Relaxed surfaces of Ba2NiPtO6 (P31m)

Miller indices refer to the conventional cell with roughly a = 9.8 Å, c = 5.2 Å. A slab's termination, or an adsorbate's site, needn't be the most stable one. Unless it was free, the lattice is the bulk crystal's, which may come from another functional.

A (11-20) slab (18 Ba, 9 Ni, 54 O and 9 Pt atoms), relaxed in r2SCAN+U with the first 30 atoms held:
90
Lattice="5.1964 0 0 0 16.984 0 0 0 28.8846" pbc="T T F"
Ba 3.946 2.83 12.804
Ba 3.946 8.492 12.803
Ba 3.946 14.154 12.804
O 4.526 0 12.983
O 3.546 5.658 12.977
O 3.546 11.326 12.977
O 1.734 1.267 13.707
O 0.754 4.396 13.717
O 0.754 6.918 13.702
O 0.754 10.066 13.702
O 0.754 12.588 13.717
O 1.734 15.717 13.707
Ni 0.524 0 14.438
Pt 3.119 0 14.438
Pt 2.16 5.661 14.438
Ni 4.755 5.661 14.438
Pt 2.16 11.323 14.438
Ni 4.755 11.323 14.438
O 4.526 1.26 15.165
O 3.546 4.398 15.171
O 3.546 6.928 15.166
O 3.546 10.056 15.166
O 3.546 12.586 15.171
O 4.526 15.724 15.165
O 1.734 0 15.9
O 0.754 5.67 15.894
O 0.754 11.314 15.894
Ba 1.244 2.847 16.082
Ba 1.244 8.492 16.053
Ba 1.244 14.137 16.082
Ba 3.924 0 8.119
O 3.542 2.847 8.063
Ba 3.965 5.684 8.123
O 4.457 8.492 8.08
Ba 3.965 11.3 8.123
O 3.542 14.137 8.063
O 0.724 1.556 8.813
O 0.722 4.126 8.821
O 1.693 7.198 8.842
O 1.693 9.786 8.842
O 0.722 12.858 8.821
O 0.724 15.428 8.813
Pt 2.127 2.842 9.49
Ni 4.732 2.839 9.512
Ni 0.479 8.492 9.512
Pt 3.063 8.492 9.539
Pt 2.127 14.142 9.49
Ni 4.732 14.144 9.512
O 3.51 1.564 10.239
O 3.512 4.117 10.24
O 3.512 12.867 10.24
O 3.51 15.42 10.239
O 4.479 7.216 10.254
O 4.479 9.768 10.254
O 0.739 2.83 10.98
O 1.674 8.492 11.014
O 0.739 14.154 10.98
Ba 1.263 0 11.172
Ba 1.245 5.648 11.209
Ba 1.245 11.336 11.209
Ba 3.88 0 17.666
Ba 3.956 5.652 17.685
Ba 3.956 11.332 17.685
O 3.645 2.823 17.883
O 4.536 8.492 17.884
O 3.645 14.161 17.883
O 0.831 1.549 18.63
O 0.871 4.096 18.634
O 1.766 7.214 18.621
O 1.766 9.77 18.621
O 0.871 12.888 18.634
O 0.831 15.435 18.63
Ni 0.544 8.492 19.349
Pt 2.262 2.803 19.369
Ni 4.847 2.837 19.373
Pt 3.149 8.492 19.371
Ni 4.847 14.147 19.373
Pt 2.262 14.181 19.369
O 4.554 7.208 20.045
O 4.554 9.776 20.045
O 3.674 1.54 20.061
O 3.623 4.118 20.058
O 3.623 12.866 20.058
O 3.674 15.444 20.061
Ba 1.295 5.641 20.747
Ba 1.295 11.343 20.747
Ba 0.634 0 20.777
O 0.856 2.821 20.813
O 1.733 8.492 20.797
O 0.856 14.163 20.813

A (2-1-11) slab (18 Ba, 9 Ni, 54 O and 9 Pt atoms), relaxed in r2SCAN+U with the first 39 atoms held:
90
Lattice="11.0975 0 0 -1.8989 10.9338 0 0 0 26.5848" pbc="T T F"
Ni 8.992 1.894 11.181
Ni 0.327 9.183 11.181
O 2.149 0.11 11.466
O -0.259 2.137 11.466
O 8.902 3.752 11.477
O 2.174 9.412 11.477
O 5.195 4.218 11.553
O 3.267 5.84 11.553
Ni 5.112 6.076 11.844
O 6.971 6.318 12.142
O 5.032 7.949 12.142
O 4.741 1.234 12.855
O 0.405 4.882 12.855
Pt 10.21 3.342 12.966
Ba 2.837 3.372 13.002
Ba 9.601 7.017 13.003
Pt 1.546 10.631 12.966
Ba 5.27 10.66 13.003
O 8.915 1.789 13.06
O 0.237 9.089 13.06
Ba 0.136 0.162 13.512
Ba 6.901 3.78 13.533
Ba 2.544 7.446 13.533
O 7.628 9.067 13.532
Pt 6.327 7.52 13.624
O 5.032 5.982 13.738
O 2.803 0.902 14.447
O 0.409 2.916 14.447
O 9.568 4.542 14.45
O 2.838 10.204 14.45
Ni 4.659 1.141 14.747
Ni 0.327 4.786 14.747
O 6.506 1.371 15.043
O 4.583 3.002 15.032
O 2.174 5.029 15.032
O 0.237 6.645 15.043
O 7.628 7.111 15.119
O 5.7 8.732 15.119
Ni 7.545 8.968 15.41
O 7.568 0.552 7.492
O 2.4 1.505 8.12
O 8.722 8.794 8.345
Ni 2.658 3.151 8.374
O 4.539 3.407 8.641
O 2.519 5.068 8.645
Ba 0.302 0.331 9.231
Pt 7.722 0.535 9.251
O 9.086 2.094 9.321
O 9.072 6.175 9.323
O 0.34 9.311 9.336
Pt -1.097 7.84 9.414
Ba 7.198 4.197 9.518
Ba 2.858 7.778 9.543
O 4.583 9.965 9.565
Ba 4.36 0.872 9.926
O 5.194 6.181 9.944
Ba 6.806 8.34 10.037
Pt 3.882 4.628 10.064
Ba 0.188 4.686 10.15
O 2.553 3.135 10.251
O 8.968 0.047 10.822
O 0.378 7.275 10.825
O 7.146 1.627 10.863
O -1.5 8.999 10.939
O 9.45 9.273 15.693
O 7.442 10.812 15.672
O 2.799 7.818 16.33
O 7.07 4.197 16.383
Ba 0.889 9.871 16.35
Pt 5.851 2.61 16.53
Pt 1.547 6.261 16.521
O 4.562 1.041 16.635
O 0.273 4.697 16.636
Ba 5.208 6.407 16.627
Ba 9.525 2.82 16.805
Ba 2.626 3.083 17.044
Pt 8.718 10.604 17.149
Ba 9.465 6.856 17.166
O 1.017 0.828 17.255
O 7.486 8.954 17.257
Ba 5.282 10.541 17.427
O 5.134 3.861 17.931
O 0.886 7.549 17.934
O 2.833 5.883 17.981
O 7.089 2.279 18.051
Ni 2.78 7.749 18.209
O 9.557 0.701 18.332
Ni 6.996 4.13 18.255
O 8.503 4.827 18.514
O 4.35 8.3 18.466

A (11-21) slab (18 Ba, 9 Ni, 54 O and 9 Pt atoms), relaxed in r2SCAN+U with the first 36 atoms held:
90
Lattice="11.0975 0 0 -1.8989 10.9338 0 0 0 26.6801" pbc="T T F"
O 7.245 6.645 11.466
O 5.307 8.276 11.466
O 10.085 1.226 11.648
O 8.146 2.852 11.644
O 1.416 8.514 11.644
O -0.518 10.146 11.648
Pt 5.305 6.306 11.884
O 5.289 4.33 12.321
O 3.361 5.952 12.321
O 7.675 0.315 12.768
O -1.003 7.615 12.768
Ba 5.202 1.761 12.968
Ni 8.871 1.751 13.007
Ba 0.845 5.427 12.968
Ni 0.207 9.04 13.007
Ba 7.635 9.076 12.989
O 10.08 3.193 13.24
O 1.421 10.478 13.24
O 2.874 3.416 13.437
Ba 1.041 1.237 13.641
Ba 7.805 4.882 13.64
Ba 3.474 8.525 13.64
Ni 4.087 4.858 13.67
O 5.289 6.286 13.908
O 9.598 0.663 14.362
O 7.661 2.278 14.351
O 0.934 7.938 14.351
O -0.99 9.57 14.362
Pt 7.653 0.303 14.792
Pt -1.011 7.592 14.792
O 4.812 3.753 15.032
O 2.874 5.383 15.032
O 10.08 5.622 15.21
O 8.146 7.254 15.214
O 5.753 9.267 15.214
O 3.814 10.894 15.21
O 9.514 0.219 8.177
O -1.412 9.411 8.177
Pt 7.811 9.284 8.434
O 7.781 7.241 8.811
O 5.803 8.905 8.811
O 10.117 3.28 9.171
O 1.5 10.529 9.171
Ba 0.707 0.841 9.361
O 5.631 2.444 9.436
O 1.444 5.966 9.436
Ni 4.572 1.046 9.461
Ni 0.248 4.683 9.461
Ba 7.548 4.623 9.563
Ba 3.263 8.227 9.563
O 5.297 6.296 9.857
Ba 7.768 0.54 10.092
Ba -0.797 7.746 10.092
Ni 6.512 7.741 10.083
Ba 3.454 4.105 10.289
O 7.697 9.149 10.362
O 3.263 1.535 10.762
O 0.954 3.477 10.762
O 10.045 5.182 10.773
O 3.387 10.784 10.773
Pt 10.096 3.195 11.201
Pt 1.42 10.494 11.201
Pt 2.877 3.419 15.487
O 2.892 1.433 15.925
O 0.917 3.095 15.925
O 7.709 4.704 16.311
O 3.315 8.4 16.311
Ba 9.517 2.476 16.481
Ba 0.811 9.8 16.481
Ni 8.887 6.126 16.583
Ba 5.177 6.154 16.615
Ni 4.515 9.805 16.583
O 7.64 0.276 16.8
O -1.036 7.575 16.8
O 0.486 0.578 17.241
Ni 1.601 1.904 17.18
Ba 7.718 9.175 17.249
Ba 5.433 1.985 17.468
O 2.787 3.313 17.511
Ba 1.026 5.693 17.468
O 9.591 4.95 17.857
O 7.641 6.579 17.889
O 5.174 8.654 17.889
O 3.236 10.297 17.857
Pt 7.604 4.558 18.248
Pt 3.19 8.272 18.248
O 7.869 2.722 18.514
O 5.769 4.424 18.545
O 3.372 6.441 18.545
O 1.336 8.219 18.514

A (20-21) slab (24 Ba, 12 Ni, 72 O and 12 Pt atoms), relaxed in r2SCAN+U with the first 48 atoms held:
120
Lattice="9.8057 0 0 4.9028 13.421 0 0 0 29.4339" pbc="T T F"
O 5.636 0.155 12.217
O 9.074 4.566 12.169
O 5.636 13.384 12.451
Ba 3.268 7.079 12.587
O 4.167 9.627 12.637
Pt 4.903 11.511 12.553
O 6.359 2.822 12.753
O 8.351 7.528 12.954
Ba 1.644 3.185 13.082
O 13.248 12.587 13.428
O 5.631 5.78 13.545
O 9.074 10.192 13.495
Pt 4.903 3.905 13.649
O 4.182 2.016 13.739
Ni 9.806 8.454 13.71
Ba 8.172 12.894 13.684
O 10.533 6.731 13.929
O 9.085 1.826 13.971
Ni 9.806 0.1 14.195
Ba 6.518 9.011 14.165
O 5.631 11.783 14.411
O 3.442 4.977 14.528
O 11.268 9.391 14.476
Ba 8.172 5.289 14.779
O 1.456 1.02 14.958
O 4.167 7.636 15.074
Ba 6.547 1.415 15.248
Ni 4.903 5.915 15.291
O 10.533 12.349 15.267
Pt 9.806 10.463 15.352
O 5.636 4.179 15.505
O 9.074 8.59 15.457
O 10.539 3.987 15.739
Pt 9.806 2.114 15.841
O 9.07 0.23 15.924
Ba 13.074 11.103 15.875
O 6.359 6.846 16.041
O 8.351 11.552 16.242
Ba 11.45 7.209 16.37
O 8.345 3.189 16.716
O 4.172 0.795 16.783
O 5.631 9.804 16.833
Pt 4.903 7.929 16.937
Ba 3.269 3.497 16.972
O 4.182 6.04 17.027
Ni 9.806 12.478 16.998
O 10.533 10.755 17.217
O 9.085 5.85 17.259
O 1.75 1.424 8.112
Ba 13.26 11.635 8.344
O 9.088 12.785 8.518
O 4.749 5.607 8.685
O 10.692 4.218 8.759
O 10.129 9.376 8.752
Ni 9.762 11.104 8.826
Pt 10.009 2.256 8.879
O 9.231 0.441 8.979
Ba 11.182 7.074 8.978
O 5.522 9.269 9.149
Ba 3.387 3.037 9.239
Pt 4.828 7.33 9.252
O 11.28 12.124 9.568
O 8.457 3.39 9.708
Ba 6.687 12.844 9.848
O 3.433 8.53 10.085
O 9.057 6.148 10.197
O 5.635 1.75 10.26
Pt 9.825 13.268 10.336
Ni 9.846 4.406 10.406
Ba 8.134 8.915 10.544
O 9.029 11.398 10.546
O 10.584 2.715 10.675
O 4.171 11.222 10.685
Ba 6.653 4.827 10.905
Ni 4.861 9.493 10.87
O 5.578 7.766 11.066
O 3.458 0.971 11.194
O 11.299 5.418 11.181
Ba 8.128 1.194 11.423
O 6.318 10.403 11.628
O 4.182 3.633 11.758
O 10.544 8.32 11.941
Ni 4.91 1.887 11.987
Pt 9.803 6.437 12.066
Ba 11.417 10.878 12.08
Ni 9.803 4.11 17.485
Ba 6.606 13.102 17.547
O 10.529 2.385 17.702
O 6.354 0.039 17.762
O 3.42 8.962 17.787
O 11.296 4.982 18.232
Ba 8.083 9.393 18.247
O 13.905 11.657 18.319
Ba 6.652 5.588 18.51
O 5.671 3.066 18.551
Ni 4.851 9.973 18.573
Pt 4.9 1.1 18.652
O 9.105 12.655 18.716
O 5.598 8.231 18.797
O 10.603 7.948 19.018
Pt 9.849 6.109 19.138
Ba 8.115 1.562 19.161
O 9.079 4.219 19.231
O 6.221 11.013 19.278
O 3.465 2.254 19.515
O 0.635 0.373 19.945
O 8.41 7.166 19.944
Ba 11.191 11.163 19.991
Pt 4.697 12.105 20.114
Ni 4.861 3.202 20.179
O 4.059 10.188 20.238
Ba 3.329 7.521 20.29
O 4.102 4.742 20.437
O 5.685 1.588 20.461
O 9.137 9.7 20.515
Ba 1.592 3.689 20.582
Ni 9.959 8.186 20.695
O 10.693 6.298 20.913
O 12.991 12.87 20.907
O 11.386 8.906 21.388

A (10-11) slab (18 Ba, 9 Ni, 54 O and 9 Pt atoms), relaxed in r2SCAN+U with the first 35 atoms held:
90
Lattice="9.8057 0 0 4.9028 9.9557 0 0 0 29.1662" pbc="T T F"
O 5.636 1.071 12.243
O 9.074 7.41 12.332
O 0.733 0.812 12.401
Ni 4.903 2.779 12.615
Ba 6.518 6.074 12.575
O 4.167 4.475 12.978
O 11.268 6.33 12.993
O 13.248 9.692 13.06
Ba 8.172 9.898 13.402
O 6.359 3.411 13.63
O 9.074 5.25 13.654
O 5.631 8.609 13.722
Ni 9.806 0.365 14.092
Ba 11.45 3.645 14.061
Pt 9.806 7.052 14.174
O 4.182 2.324 14.295
O 9.085 2.068 14.451
O 10.533 8.861 14.717
Pt 4.903 4.137 14.834
Ba 13.074 7.484 14.88
O 1.456 0.982 15.116
O 5.631 5.941 15.355
O 8.351 7.787 15.374
Ba 6.547 1.259 15.521
O 13.973 9.873 15.768
O 3.442 4.858 16.018
O 10.533 6.712 16.032
Pt 9.806 1.723 16.311
Ba 8.172 5.07 16.357
Ni 9.806 8.41 16.393
O 5.636 3.783 16.676
O 4.172 0.167 16.765
O 10.539 3.524 16.834
Ni 4.903 5.492 17.047
Ba 6.518 8.786 17.007
Ni 5.036 0.512 8.068
O 8.859 5.009 8.177
O 4.303 2.067 8.468
Ba 6.699 3.656 8.564
O 11.349 3.609 8.893
O 6.428 0.913 9.039
O 13.13 7.105 8.957
O 5.713 6.017 9.347
Ba 8.176 7.249 9.338
O 8.954 2.576 9.488
O 9.117 9.627 9.645
Pt 9.802 4.333 9.676
Ni 4.814 7.536 9.712
Ba 1.43 1.163 9.77
O 14.019 9.35 10.046
O 10.536 6.167 10.275
Pt 4.926 1.467 10.368
Ba 3.305 4.846 10.352
O 6.41 8.33 10.721
Ba 11.608 8.528 10.842
O 8.354 5.061 10.925
O 5.639 3.247 10.96
O 4.229 7.185 11.39
O 3.46 2.126 11.564
O 10.534 3.987 11.552
Ni 9.822 5.694 11.942
Pt 4.925 8.984 11.88
Ba 8.164 2.342 12
O 4.188 7.179 17.449
O 11.271 9.044 17.427
O 8.337 2.444 17.492
Ba 3.229 2.561 17.897
O 6.362 6.116 18.049
O 9.076 7.923 18.087
O 0.711 1.375 18.151
Ba 11.49 6.239 18.388
Ni 9.795 3.062 18.537
Pt 9.826 9.75 18.622
O 4.172 4.969 18.703
O 9.081 4.751 18.908
O 5.697 1.567 19.002
Ba 8.316 0.093 19.316
Pt 4.91 6.8 19.333
Ba 6.56 3.777 19.499
O 11.135 3.725 19.606
O 5.718 8.578 19.562
O 3.411 0.415 19.888
O 13.128 7.478 20.041
O 9.043 2.683 20.18
O 10.473 9.252 20.508
Ba 7.971 7.752 20.564
O 5.923 6.09 20.741
Pt 9.682 4.521 20.795
Ni 4.667 0.678 21.076
O 9.399 5.737 22.047

A (21-31) slab (24 Ba, 12 Ni, 72 O and 12 Pt atoms), relaxed in r2SCAN+U with the first 49 atoms held:
120
Lattice="11.0975 0 0 -0.5342 14.2785 0 0 0 27.4945" pbc="T T F"
Ba 5.373 4.196 11.702
O 3.319 2.205 11.803
O 6.711 9.165 11.858
Ni 8.871 0.01 12.128
O 4.755 11.62 12.108
Ba 4.668 14.269 12.093
O 2.833 4.942 12.244
Pt 4.771 9.598 12.179
O 4.773 7.586 12.266
O 0.882 7.399 12.498
O 2.827 10.05 12.513
Ba 1.041 0.666 12.614
Pt 0.888 5.387 12.585
O 0.909 3.365 12.663
O 9.546 12.951 12.714
O 10.045 5.82 12.909
Ba 0.311 10.719 13.008
O 2.34 12.784 12.96
O 9.598 1.403 13.169
O 7.652 3.871 13.412
O 9.56 8.55 13.361
Pt 7.653 1.858 13.495
Ni 3.552 11.446 13.546
Ba 7.271 11.415 13.523
O 7.127 14.114 13.562
O 5.713 2.295 13.814
Ba 7.101 7.191 13.94
Ni 10.77 7.231 13.948
O 4.755 10.122 14.133
O 5.241 5.032 14.269
Ba 2.94 7.887 14.433
O 0.886 5.896 14.533
O 4.278 12.856 14.589
O 2.856 1.033 14.839
Ba 2.769 3.682 14.823
Ni 6.438 3.701 14.859
Pt 2.337 13.289 14.909
O 0.399 8.633 14.975
O 2.34 11.277 14.996
O 9.546 11.091 15.228
O 0.394 13.741 15.244
Ba 9.705 4.357 15.344
Pt 9.552 9.079 15.316
O 7.647 2.364 15.444
O 9.574 7.056 15.393
O 7.612 9.512 15.639
Ba 9.509 0.132 15.739
O 0.441 2.196 15.691
O 7.165 5.094 15.899
O 3.285 0.91 7.938
Ni 3.977 13.987 8.588
O 9.535 12.002 8.743
Ba 0.392 14.235 8.726
O 5.23 12.753 8.85
Ba 7.606 0.442 9.162
Ni -0.325 10.639 9.328
O 9.266 5.66 9.365
O 5.256 1.154 9.508
O 7.315 7.897 9.466
Ba 7.009 10.609 9.526
Pt 7.398 5.814 9.623
O 0.855 9.393 9.625
Pt 3.331 1.675 9.839
O 3.32 3.663 9.807
O 7.294 3.91 9.79
O 5.374 6.281 9.847
O 2.718 13.831 9.973
Ba 2.897 11.199 10.095
O 1.386 2.083 10.197
O 4.778 9.074 10.209
Ba 2.871 6.829 10.28
O 0.421 12.13 10.36
O 10.046 0.218 10.63
O 0.922 4.892 10.637
Pt 9.55 12.468 10.718
Ni 6.018 7.742 10.8
Ba 9.842 7.78 10.779
O 9.51 10.452 10.762
Ba 9.605 3.629 11.109
O 7.597 12.87 11.061
Ni 2.106 3.533 11.196
O 7.202 6.47 11.441
O 7.668 1.337 11.538
O 7.147 12.248 16.045
O 5.203 7.522 16.213
Ba 5.258 0.712 16.314
Ni 1.666 0.875 16.282
O 5.24 3.482 16.321
Pt 5.218 5.513 16.255
O 3.276 5.886 16.548
Ni 8.316 10.949 16.689
Ba 4.504 10.89 16.771
O 2.325 13.825 16.842
O 2.768 8.603 17.032
O 2.378 2.337 17.285
O 9.521 9.592 17.275
O 0.43 4.807 17.53
Ba 0.202 7.42 17.485
Ba 0.409 12.074 17.533
Ni 3.93 7.29 17.643
O 7.601 0.524 17.725
O 0.462 0.708 17.676
Pt 0.433 2.694 17.654
O 8.933 12.42 17.663
Pt 6.941 12.894 17.874
O 9.607 3.155 17.953
Ba 7.156 8.133 18.042
O 7.011 10.824 18.019
Ba 7.226 3.563 18.141
O 5.183 5.966 18.219
O 5.099 13.051 18.161
O 8.956 5.759 18.617
O 2.546 10.95 18.564
O 4.48 8.741 18.659
Ba 2.783 4.487 18.865
Ni 10.263 4.62 18.865
Pt 2.498 9.103 18.926
O 2.637 7.027 18.956
O 0.417 3.457 19.553
O 0.981 9.019 19.859

A (21-31) slab (24 Ba, 12 Ni, 72 O and 12 Pt atoms), relaxed in r2SCAN+U with the first 49 atoms held:
120
Lattice="11.0975 0 0 -0.5342 14.2785 0 0 0 27.4945" pbc="T T F"
Ba 5.373 4.196 11.702
O 3.319 2.205 11.803
O 6.711 9.165 11.858
Ni 8.871 0.01 12.128
O 4.755 11.62 12.108
Ba 4.668 14.269 12.093
O 2.833 4.942 12.244
Pt 4.771 9.598 12.179
O 4.773 7.586 12.266
O 0.882 7.399 12.498
O 2.827 10.05 12.513
Ba 1.041 0.666 12.614
Pt 0.888 5.387 12.585
O 0.909 3.365 12.663
O 9.546 12.951 12.714
O 10.045 5.82 12.909
Ba 0.311 10.719 13.008
O 2.34 12.784 12.96
O 9.598 1.403 13.169
O 7.652 3.871 13.412
O 9.56 8.55 13.361
Pt 7.653 1.858 13.495
Ni 3.552 11.446 13.546
Ba 7.271 11.415 13.523
O 7.127 14.114 13.562
O 5.713 2.295 13.814
Ba 7.101 7.191 13.94
Ni 10.77 7.231 13.948
O 4.755 10.122 14.133
O 5.241 5.032 14.269
Ba 2.94 7.887 14.433
O 0.886 5.896 14.533
O 4.278 12.856 14.589
O 2.856 1.033 14.839
Ba 2.769 3.682 14.823
Ni 6.438 3.701 14.859
Pt 2.337 13.289 14.909
O 0.399 8.633 14.975
O 2.34 11.277 14.996
O 9.546 11.091 15.228
O 0.394 13.741 15.244
Ba 9.705 4.357 15.344
Pt 9.552 9.079 15.316
O 7.647 2.364 15.444
O 9.574 7.056 15.393
O 7.612 9.512 15.639
Ba 9.509 0.132 15.739
O 0.441 2.196 15.691
O 7.165 5.094 15.899
O 3.287 0.905 7.939
Ni 3.979 13.982 8.588
O 9.535 11.998 8.745
Ba 0.396 14.231 8.732
O 5.238 12.752 8.844
Ba 7.605 0.438 9.161
Ni -0.32 10.64 9.327
O 9.266 5.667 9.359
O 5.26 1.16 9.511
O 7.315 7.899 9.465
Ba 7.008 10.613 9.525
Pt 7.401 5.819 9.622
O 0.854 9.391 9.621
Pt 3.336 1.674 9.84
O 3.32 3.664 9.807
O 7.292 3.918 9.791
O 5.378 6.282 9.845
O 2.728 13.836 9.981
Ba 2.899 11.203 10.097
O 1.388 2.081 10.197
O 4.778 9.073 10.209
Ba 2.872 6.823 10.277
O 0.413 12.119 10.367
O 10.048 0.214 10.629
O 0.921 4.891 10.637
Pt 9.545 12.463 10.72
Ni 6.019 7.743 10.8
Ba 9.843 7.785 10.783
O 9.5 10.449 10.767
Ba 9.606 3.628 11.112
O 7.593 12.871 11.064
Ni 2.106 3.532 11.195
O 7.204 6.472 11.44
O 7.669 1.338 11.537
O 7.142 12.24 16.047
O 5.199 7.523 16.214
Ba 5.263 0.721 16.32
Ni 1.664 0.876 16.283
O 5.243 3.483 16.323
Pt 5.217 5.513 16.253
O 3.275 5.883 16.55
Ni 8.315 10.945 16.689
Ba 4.496 10.885 16.772
O 2.326 13.826 16.842
O 2.762 8.595 17.035
O 2.374 2.337 17.286
O 9.521 9.591 17.274
O 0.431 4.807 17.527
Ba 0.197 7.412 17.488
Ba 0.409 12.077 17.532
Ni 3.927 7.287 17.645
O 7.616 0.501 17.715
O 0.458 0.71 17.675
Pt 0.427 2.698 17.652
O 8.928 12.414 17.665
O 9.597 3.161 17.949
Pt 6.937 12.881 17.877
Ba 7.157 8.133 18.043
O 7.013 10.813 18.022
Ba 7.225 3.646 18.165
O 5.185 5.962 18.22
O 5.099 13.041 18.167
O 8.956 5.774 18.609
O 2.54 10.943 18.557
O 4.474 8.74 18.657
Ba 2.773 4.481 18.866
Ni 10.26 4.623 18.87
Pt 2.491 9.098 18.931
O 2.636 7.022 18.96
O 0.409 3.457 19.554
O 0.998 9.021 19.898

A (10-11) slab (18 Ba, 9 Ni, 54 O and 9 Pt atoms), relaxed in r2SCAN+U with the first 33 atoms held:
90
Lattice="9.8057 0 0 4.9028 9.9557 0 0 0 28.9238" pbc="T T F"
O 5.636 8.055 12.159
Ba 6.518 3.361 12.332
Ni 4.903 0.067 12.372
O 4.167 1.763 12.736
O 11.268 3.618 12.751
O 3.442 6.98 12.817
Ba 8.172 7.186 13.16
O 6.359 0.699 13.387
O 9.074 2.537 13.412
O 5.631 5.897 13.48
Ba 1.644 0.933 13.819
Ni 4.903 7.608 13.85
Pt 9.806 4.34 13.932
O 9.085 9.568 14.052
O 13.988 9.312 14.209
O 10.533 6.149 14.474
Pt 4.903 1.425 14.591
Ba 3.268 4.772 14.637
O 6.359 8.225 14.874
O 5.631 3.229 15.112
O 8.351 5.074 15.132
Ba 11.45 8.502 15.279
O 4.167 7.16 15.525
O 3.442 2.146 15.775
O 10.533 4 15.789
Ba 8.172 2.358 16.114
Pt 4.903 8.966 16.069
Ni 9.806 5.698 16.151
O 5.636 1.071 16.433
O 9.074 7.41 16.522
O 0.733 0.812 16.591
Ni 4.903 2.779 16.804
Ba 6.518 6.074 16.765
Ni 9.781 8.142 7.568
O 8.844 2.287 7.805
Ba 6.62 1.021 8.286
O 8.912 9.489 8.3
O 3.267 4.347 8.737
O 11.124 8.281 8.67
Ba 8.174 4.627 9.046
O 5.674 3.299 9.098
O 14.007 9.835 9.091
Pt 9.645 1.677 9.425
Ni 4.769 4.81 9.473
O 8.911 7.005 9.558
Ba 6.403 8.281 9.629
O 4.177 6.641 9.807
O 10.452 3.485 10.016
Pt 9.709 8.761 10.081
Ba 3.235 2.157 10.19
O 6.365 5.591 10.452
Ba 11.537 5.885 10.491
O 5.611 0.58 10.704
O 8.377 2.36 10.734
O 4.191 4.466 11.156
O 0.737 1.277 11.271
O 8.316 9.412 11.361
Pt 4.902 6.262 11.641
Ni 9.838 2.99 11.715
Ba 13.061 9.553 11.729
O 10.504 8.303 11.878
O 9.078 4.688 12.082
O 4.193 4.469 17.189
O 11.282 6.319 17.155
O 13.237 9.679 17.257
Ba 8.103 9.844 17.698
O 6.364 3.422 17.79
O 9.09 5.249 17.867
O 5.616 8.632 17.91
Ba 11.508 3.574 18.16
Ni 9.795 0.369 18.291
Pt 9.85 7.036 18.369
O 4.196 2.29 18.477
O 9.09 2.059 18.651
O 10.607 8.792 18.947
Pt 4.939 4.144 19.073
Ba 13.304 7.393 19.227
O 1.352 1.043 19.327
O 5.748 5.933 19.299
Ba 6.575 1.205 19.514
O 8.442 7.752 19.659
O 3.348 4.806 19.787
O 9.08 0.019 19.953
O 10.521 6.621 20.231
Pt 9.73 1.868 20.525
O 5.98 3.551 20.514
Ba 7.99 5.242 20.461
Ni 9.947 8.335 20.606
O 10.545 9.6 21.459
O 9.443 3.136 21.727
